Relaxed structures: P63/mmc Mg(0001) on P6/mmm ZrB2(10-11)

10 cells of Mg(0001) on 6 of ZrB2(10-11), with [11-20] along [1-210]; the film is strained by +0.7% and −1.1% in the plane and +0.2% along its normal. The learned potential PET-MAD placed the film on the substrate, for up to three pairs of terminations. DFT then relaxed up to 6 Å on each side of the interface, with the rest of the substrate held and the rest of the film rigid, and the same atoms of each slab alone.

The interface (B72Mg50Zr36), relaxed in r2SCAN+rVV10:
158
Lattice="-6.3291 0 0 1.5823 -13.4475 0 0 0 38.4" pbc="T T F"
B -4.745 -10.978 7.301
B -1.581 -10.978 7.301
B -3.163 -6.495 7.301
B 0.002 -6.495 7.301
B -4.745 -2.013 7.301
B -1.581 -2.013 7.301
Zr -3.164 -12.876 7.549
Zr 0 -12.876 7.549
Zr -4.746 -8.394 7.549
Zr -1.582 -8.394 7.549
Zr -3.164 -3.911 7.549
Zr 0.001 -3.911 7.549
B -3.163 -10.367 7.779
B 0.002 -10.367 7.779
B -4.745 -5.885 7.779
B -1.581 -5.885 7.779
B -3.163 -1.402 7.779
B 0.002 -1.402 7.779
B -3.164 -9.221 9.328
B 0.001 -9.221 9.328
B -4.746 -4.738 9.328
B -1.582 -4.738 9.328
B -3.164 -0.256 9.328
B 0.001 -0.256 9.328
Zr -4.747 -11.183 9.724
Zr -1.583 -11.183 9.724
Zr -3.165 -6.7 9.724
Zr 0 -6.7 9.724
Zr -4.747 -2.218 9.724
Zr -1.583 -2.218 9.724
B -3.165 -13.14 10.033
B 0 -13.14 10.033
B -4.747 -8.658 10.033
B -1.583 -8.658 10.033
B -3.165 -4.175 10.033
B 0 -4.175 10.033
B -3.164 -12.026 11.503
B 0 -12.026 11.503
B -4.746 -7.543 11.503
B -1.582 -7.543 11.503
B -3.164 -3.06 11.503
B 0 -3.06 11.503
Zr -3.164 -9.498 11.857
Zr 0 -9.498 11.857
Zr -4.747 -5.016 11.857
Zr -1.582 -5.016 11.857
Zr -3.164 -0.533 11.857
Zr 0 -0.533 11.857
B -4.747 -11.471 12.214
B -1.582 -11.471 12.214
B -3.165 -6.989 12.214
B 0 -6.989 12.214
B -4.747 -2.506 12.214
B -1.582 -2.506 12.214
B -4.747 -10.354 13.66
B -1.582 -10.354 13.66
B -3.165 -5.872 13.66
B 0 -5.872 13.66
B -4.747 -1.389 13.66
B -1.582 -1.389 13.66
Zr -3.165 -12.309 14.013
Zr 0 -12.309 14.013
Zr -4.747 -7.833 14.029
Zr -1.583 -7.833 14.029
Zr -3.165 -3.356 14.022
Zr 0 -3.356 14.022
B -3.166 -9.789 14.385
B -0.001 -9.789 14.385
B -4.749 -5.31 14.384
B -1.584 -5.31 14.384
B -3.166 -0.821 14.36
B -0.001 -0.821 14.36
B -4.747 -13.152 15.81
B -1.582 -13.152 15.81
B -3.164 -8.676 15.861
B 0 -8.676 15.861
B -4.746 -4.197 15.855
B -1.582 -4.197 15.855
Zr -4.747 -10.636 16.209
Zr -1.583 -10.636 16.209
Zr -3.165 -6.144 16.207
Zr 0 -6.144 16.207
Zr -4.748 -1.663 16.156
Zr -1.583 -1.663 16.156
B -3.166 -12.58 16.52
B -0.001 -12.58 16.52
B -4.748 -8.108 16.573
B -1.583 -8.108 16.573
B -3.165 -3.623 16.56
B -0.001 -3.623 16.56
B -4.746 -6.97 18.031
B -1.582 -6.97 18.031
B -3.165 -2.474 18.011
B 0 -2.474 18.011
B -3.165 -11.492 18.056
B -0.001 -11.492 18.056
Zr -4.747 -13.419 18.238
Zr -1.583 -13.419 18.238
Zr -3.164 -8.944 18.37
Zr 0 -8.944 18.37
Zr -4.746 -4.409 18.366
Zr -1.581 -4.409 18.366
B -4.747 -1.904 18.596
B -1.583 -1.904 18.596
B -4.748 -10.964 18.7
B -1.583 -10.964 18.701
B -3.165 -6.401 18.679
B -0.001 -6.401 18.679
Mg -4.746 -7.177 20.44
Mg -1.581 -7.177 20.44
Mg -3.167 -2.05 20.492
Mg -0.003 -2.049 20.492
Mg -3.166 -12.34 20.584
Mg -0.002 -12.34 20.585
Mg -4.749 -9.901 20.93
Mg -1.584 -9.901 20.93
Mg -3.163 -4.862 21.019
Mg 0.002 -4.862 21.019
Mg -4.766 -0.681 23.236
Mg -1.602 -0.681 23.237
Mg -3.173 -8.682 23.261
Mg -0.009 -8.682 23.262
Mg -4.763 -11.484 23.394
Mg -1.599 -11.484 23.394
Mg -4.757 -5.983 23.391
Mg -1.593 -5.983 23.391
Mg -3.186 -3.27 23.465
Mg -0.021 -3.27 23.465
Mg -3.182 -12.288 25.959
Mg -0.017 -12.288 25.959
Mg -4.764 -9.598 25.959
Mg -1.599 -9.598 25.959
Mg -3.182 -6.909 25.959
Mg -0.017 -6.909 25.959
Mg -4.764 -4.22 25.959
Mg -1.599 -4.22 25.959
Mg -3.182 -1.53 25.959
Mg -0.017 -1.53 25.959
Mg -4.764 -11.415 28.557
Mg -1.599 -11.415 28.557
Mg -3.181 -8.725 28.557
Mg -0.017 -8.725 28.557
Mg -4.764 -6.036 28.557
Mg -1.599 -6.036 28.557
Mg -3.182 -3.346 28.557
Mg -0.017 -3.346 28.557
Mg -4.764 -0.657 28.557
Mg -1.599 -0.657 28.557
Mg -3.181 -12.288 31.177
Mg -0.016 -12.288 31.177
Mg -4.763 -9.598 31.177
Mg -1.598 -9.598 31.177
Mg -3.181 -6.909 31.177
Mg -0.016 -6.909 31.177
Mg -4.763 -4.219 31.177
Mg -1.598 -4.219 31.177
Mg -3.181 -1.53 31.177
Mg -0.016 -1.53 31.177

The strained slab of P63/mmc Mg(0001) alone (Mg50), relaxed in r2SCAN+rVV10:
50
Lattice="-6.3291 0 0 1.5823 -13.4475 0 0 0 24" pbc="T T F"
Mg -3.192 -12.232 6.784
Mg -0.025 -12.232 6.785
Mg -4.774 -9.544 6.789
Mg -1.608 -9.542 6.79
Mg -3.193 -6.852 6.786
Mg -0.028 -6.851 6.79
Mg -4.774 -4.164 6.784
Mg -1.609 -4.166 6.785
Mg -3.191 -1.474 6.789
Mg -0.028 -1.474 6.79
Mg -4.772 -11.367 9.404
Mg -1.607 -11.366 9.402
Mg -3.19 -8.676 9.405
Mg -0.025 -8.677 9.406
Mg -4.773 -5.986 9.404
Mg -1.608 -5.988 9.404
Mg -3.192 -3.297 9.404
Mg -0.028 -3.298 9.401
Mg -4.774 -0.608 9.407
Mg -1.609 -0.608 9.407
Mg -3.192 -12.235 11.998
Mg -0.028 -12.235 11.998
Mg -4.775 -9.545 11.998
Mg -1.61 -9.545 11.998
Mg -3.192 -6.856 11.998
Mg -0.028 -6.856 11.998
Mg -4.775 -4.166 11.998
Mg -1.61 -4.166 11.998
Mg -3.192 -1.477 11.998
Mg -0.028 -1.477 11.998
Mg -4.774 -11.362 14.596
Mg -1.61 -11.362 14.596
Mg -3.192 -8.672 14.596
Mg -0.027 -8.672 14.596
Mg -4.774 -5.983 14.596
Mg -1.61 -5.983 14.596
Mg -3.192 -3.293 14.596
Mg -0.027 -3.293 14.596
Mg -4.774 -0.604 14.596
Mg -1.61 -0.604 14.596
Mg -3.191 -12.235 17.216
Mg -0.027 -12.235 17.216
Mg -4.774 -9.545 17.216
Mg -1.609 -9.545 17.216
Mg -3.191 -6.856 17.216
Mg -0.027 -6.856 17.216
Mg -4.773 -4.166 17.216
Mg -1.609 -4.166 17.216
Mg -3.191 -1.477 17.216
Mg -0.027 -1.477 17.216
